Relaxed surfaces of Na2ZrO3 (C2/c)

Miller indices refer to the conventional cell with roughly a = 6.1 Å, b = 9.6 Å, c = 5.6 Å, beta = 116.0°. A slab's termination, or an adsorbate's site, needn't be the most stable one. Unless it was free, the lattice is the bulk crystal's, which may come from another functional.

A (10-1) slab (20 Na, 30 O and 10 Zr atoms), relaxed in r2SCAN:
60
Lattice="6.3477 0 0 0 9.5102 0 0 0 25.1494" pbc="T T F"
Na 0.709 0.733 7.43
Na 3.883 4.022 7.43
O 5.73 5.301 7.469
O 2.556 8.964 7.469
Na 3.921 7.064 7.608
Na 0.748 7.202 7.608
O 2.307 2.39 7.715
O 5.481 2.365 7.715
Zr 3.818 0.87 7.931
Zr 0.644 3.885 7.931
O 2.196 5.39 8.085
O 5.37 8.875 8.085
O 3.845 0.694 9.904
O 0.671 4.061 9.904
Na 5.323 5.502 10.045
Na 2.149 8.763 10.045
Zr 2.23 5.643 10.144
O 0.564 7.137 10.146
O 3.738 7.128 10.146
Zr 5.404 8.622 10.144
Na 2.122 2.284 10.2
Na 5.296 2.472 10.2
O 0.439 0.649 10.484
O 3.613 4.106 10.484
O 2.103 5.42 12.239
O 5.277 8.845 12.239
Na 3.552 0.731 12.575
Zr 0.378 0.845 12.575
O 1.965 2.378 12.575
O 5.139 2.378 12.575
Zr 3.552 3.91 12.575
Na 0.378 4.024 12.575
Na 0.378 7.006 12.575
Na 3.552 7.259 12.575
O 5.001 5.42 12.91
O 1.827 8.845 12.91
O 0.317 0.649 14.665
O 3.491 4.106 14.665
Na 4.982 2.284 14.95
Na 1.808 2.472 14.95
Zr 4.874 5.643 15.005
O 0.192 7.137 15.004
O 3.366 7.128 15.004
Zr 1.7 8.622 15.005
Na 1.781 5.502 15.104
Na 4.955 8.763 15.104
O 3.259 0.694 15.245
O 0.085 4.061 15.245
O 4.908 5.39 17.064
O 1.734 8.875 17.064
Zr 3.286 0.87 17.218
Zr 0.112 3.885 17.218
O 1.623 2.365 17.434
O 4.797 2.39 17.434
Na 3.182 7.064 17.541
Na 0.009 7.202 17.541
Na 0.047 0.733 17.72
Na 3.221 4.022 17.72
O 1.374 5.301 17.681
O 4.548 8.964 17.681
